Relaxed structures from a DFT study of anatase TiO2 with 4 interstitial H and 1 Ti vacancy in 8 formula units; lowest arrangement found, stress-free

They can include metastable forms, forms that only their symmetry keeps from distorting, and reference structures, such as a clean host or a free molecule. Many lattices were held, and may come from another functional. Learned potentials proposed many of the starting structures, and made any amorphous part.

A crystal, started in the anatase structure (4 H, 16 O and 7 Ti atoms), loosely relaxed in PBEsol with the lattice free:
27
Lattice="3.711 3.7732 0.0232 3.7402 -3.8023 -0.0047 -0.0232 -0.0344 -9.6764" pbc="T T T"
Ti 7.401 -0.069 -9.652
O 3.682 -1.972 -9.275
O 3.68 1.816 -9.315
O 3.63 -0.088 -7.723
O 3.733 3.7 -7.706
Ti 3.79 -1.981 -7.3
Ti 3.624 1.805 -7.341
O 1.825 1.841 -7.116
O 5.526 1.653 -6.76
O 3.726 -1.75 -5.297
O 3.603 1.964 -5.268
H 4.416 -1.138 -4.901
Ti 5.551 1.801 -4.893
H 2.987 2.694 -4.929
H 2.468 0.644 -4.826
O 1.926 -0.058 -4.37
O 5.604 -0.006 -4.373
O 5.202 1.881 -2.799
H 3.313 1.875 -2.676
O 2.325 1.872 -2.555
Ti 5.511 0.019 -2.452
Ti 1.78 -0.027 -2.401
O 3.73 -3.512 -2.053
O 3.732 -0.313 -2.039
O 1.843 -0.071 -0.451
O 5.571 -0.012 -0.421
Ti 3.718 -0.07 0.007

A crystal, started in the anatase structure (4 H, 16 O and 7 Ti atoms), loosely relaxed in PBEsol with the lattice free:
27
Lattice="3.7165 3.7742 0.0124 3.7478 -3.8055 0.0175 -0.0373 0.0062 -9.6478" pbc="T T T"
Ti 7.383 -0.032 -9.614
O 3.673 -1.884 -9.304
O 3.664 1.902 -9.253
O 3.684 0.013 -7.694
O 7.4 -0.005 -7.685
Ti 3.632 -1.889 -7.326
Ti 3.766 1.892 -7.268
O 1.824 -1.853 -7.112
O 5.527 -1.879 -6.756
O 3.706 1.953 -5.255
O 3.587 -1.907 -5.241
H 2.954 -2.63 -4.906
Ti 5.548 -1.796 -4.863
H 2.588 -0.601 -4.793
H 4.376 2.573 -4.849
O 1.884 0.009 -4.408
O 5.703 -0.051 -4.343
O 5.21 -1.93 -2.807
H 3.325 -1.877 -2.661
O 2.337 -1.88 -2.54
Ti 5.516 -0.04 -2.46
Ti 1.777 0.029 -2.381
O 3.735 0.286 -2.047
O 3.706 3.484 -2.048
O 5.576 -0.052 -0.429
O 1.84 0.062 -0.448
Ti 3.728 0.031 0.004

A crystal, started in the anatase structure (4 H, 16 O and 7 Ti atoms), loosely relaxed in PBEsol with the lattice free:
27
Lattice="3.7205 3.7961 -0.0047 3.7423 -3.8176 0.0205 -0.0204 0.0311 -9.666" pbc="T T T"
Ti 3.74 0.076 -9.656
Ti 7.432 0.007 -9.644
O 3.769 -1.859 -9.318
O 3.654 1.948 -9.27
O 3.733 -3.753 -7.697
O 3.75 0.054 -7.708
Ti 3.683 -1.861 -7.356
Ti 3.823 1.942 -7.307
O 1.879 -1.804 -7.153
O 5.584 -1.833 -6.765
O 3.643 -1.893 -5.264
O 3.785 1.949 -5.286
H 3.03 -2.619 -4.911
Ti 5.61 -1.793 -4.896
H 4.44 2.568 -4.872
H 2.67 -0.549 -4.795
O 1.991 0.072 -4.384
O 5.816 -0.081 -4.322
O 5.081 -1.927 -2.78
H 4.086 -1.91 -2.685
O 2.26 -1.87 -2.59
Ti 1.88 -0.104 -2.358
Ti 5.616 0.146 -2.449
O 3.743 0.305 -2.03
O 3.722 3.531 -2.03
O 1.876 -0.007 -0.422
O 5.604 0.025 -0.422

A crystal, started in the anatase structure (4 H, 16 O and 7 Ti atoms), loosely relaxed in PBEsol with the lattice free:
27
Lattice="3.8089 3.8079 0.0278 3.7637 -3.7628 -0.0286 0.001 -0.07 -9.5262" pbc="T T T"
O 3.752 -1.894 -9.221
O 3.822 1.897 -9.196
O 0.164 -0.047 -7.609
O 3.644 -0.022 -7.629
Ti 3.839 -1.848 -7.286
Ti 3.774 1.937 -7.273
O 5.696 1.582 -6.907
O 5.683 -1.786 -6.847
H 5.74 0.981 -6.116
O 3.769 -1.73 -5.281
O 3.801 1.99 -5.198
H 3.076 -1.106 -4.898
Ti 5.641 -1.663 -4.754
H 1.111 -0.54 -4.825
H 4.395 1.287 -4.77
O 1.849 0.038 -4.475
O 5.512 0.138 -4.445
O 1.994 1.954 -2.883
O 1.846 -1.801 -2.608
Ti 5.678 0.214 -2.505
Ti 1.898 0.006 -2.429
O 3.758 -3.654 -2.085
O 3.795 0.041 -2.057
O 1.894 0.113 -0.473
O 5.679 0.049 -0.438
Ti 3.753 -3.704 -0.15
Ti 3.795 0.068 -0.112

A crystal, started in the anatase structure (4 H, 16 O and 7 Ti atoms), relaxed in PBEsol with the lattice free:
27
Lattice="3.7076 3.7874 0.0197 3.7399 -3.8195 -0.0157 -0.0052 -0.0436 -9.6971" pbc="T T T"
Ti 3.752 -0.104 -9.692
Ti 0.012 -0.032 -9.687
O 3.681 -1.98 -9.298
O 3.788 1.824 -9.342
O 0.1 -0.072 -7.744
O 3.694 -0.088 -7.743
Ti 3.692 1.811 -7.381
Ti 3.858 -1.993 -7.341
O 1.894 1.86 -7.171
O 5.594 1.65 -6.781
O 3.812 -1.779 -5.332
O 3.671 1.965 -5.302
H 4.488 -1.16 -4.936
Ti 5.621 1.798 -4.932
H 3.068 2.692 -4.946
H 2.576 0.596 -4.827
O 2.05 -0.106 -4.351
O 5.702 0.03 -4.366
O 5.083 1.899 -2.783
H 4.086 1.876 -2.706
O 2.262 1.883 -2.609
Ti 5.618 -0.16 -2.444
Ti 1.884 0.117 -2.387
O 3.75 -3.528 -2.045
O 3.75 -0.31 -2.024
O 5.61 -0.071 -0.418
O 1.884 0.01 -0.436

A crystal, started in the anatase structure (4 H, 16 O and 7 Ti atoms), relaxed in r2SCAN+rVV10 with the lattice free:
27
Lattice="3.7267 3.8075 0.0156 3.7474 -3.8281 -0.0192 0.0046 -0.0434 -9.6347" pbc="T T T"
Ti 3.767 -3.85 -9.647
Ti 3.772 -0.096 -9.634
O 3.827 1.843 -9.294
O 3.691 -1.975 -9.246
O 0.128 -0.064 -7.685
O 3.709 -0.075 -7.684
Ti 3.893 -1.99 -7.293
Ti 3.723 1.83 -7.344
O 1.919 1.901 -7.137
O 5.633 1.672 -6.758
O 3.833 -1.817 -5.277
O 3.703 1.97 -5.268
H 4.492 -1.202 -4.888
Ti 5.647 1.804 -4.914
H 3.112 2.684 -4.923
H 2.524 0.581 -4.837
O 2.028 -0.109 -4.348
O 5.707 0.049 -4.346
H 4.163 1.897 -2.667
O 5.141 1.919 -2.739
O 2.247 1.898 -2.602
Ti 5.639 -0.152 -2.437
Ti 1.893 0.137 -2.379
O 3.754 -3.544 -2.044
O 3.759 -0.287 -2.024
O 5.629 -0.074 -0.406
O 1.89 0.038 -0.429

A crystal, started in the anatase structure (4 H, 16 O and 7 Ti atoms), relaxed in LDA with the lattice free:
27
Lattice="3.6673 3.7395 0.0193 3.7043 -3.7761 -0.0068 -0.0161 -0.0317 -9.5955" pbc="T T T"
Ti 3.699 -0.096 -9.588
Ti 0.007 -0.024 -9.589
O 3.633 -1.951 -9.188
O 3.732 1.807 -9.246
O 0.108 -0.061 -7.655
O 3.629 -0.078 -7.65
Ti 3.641 1.8 -7.283
Ti 3.798 -1.959 -7.24
O 1.862 1.871 -7.069
O 5.527 1.624 -6.702
O 3.767 -1.747 -5.245
O 3.616 1.941 -5.229
H 4.462 -1.121 -4.866
Ti 5.558 1.775 -4.865
H 2.996 2.674 -4.878
H 2.567 0.625 -4.785
O 2.019 -0.082 -4.322
O 5.632 -0.006 -4.333
O 5.009 1.864 -2.771
H 3.997 1.846 -2.695
O 2.313 1.857 -2.582
Ti 5.559 -0.162 -2.414
Ti 1.863 0.109 -2.381
O 3.72 -3.457 -2.027
O 3.715 -0.346 -2.012
O 5.554 -0.076 -0.416
O 1.865 -0.001 -0.439
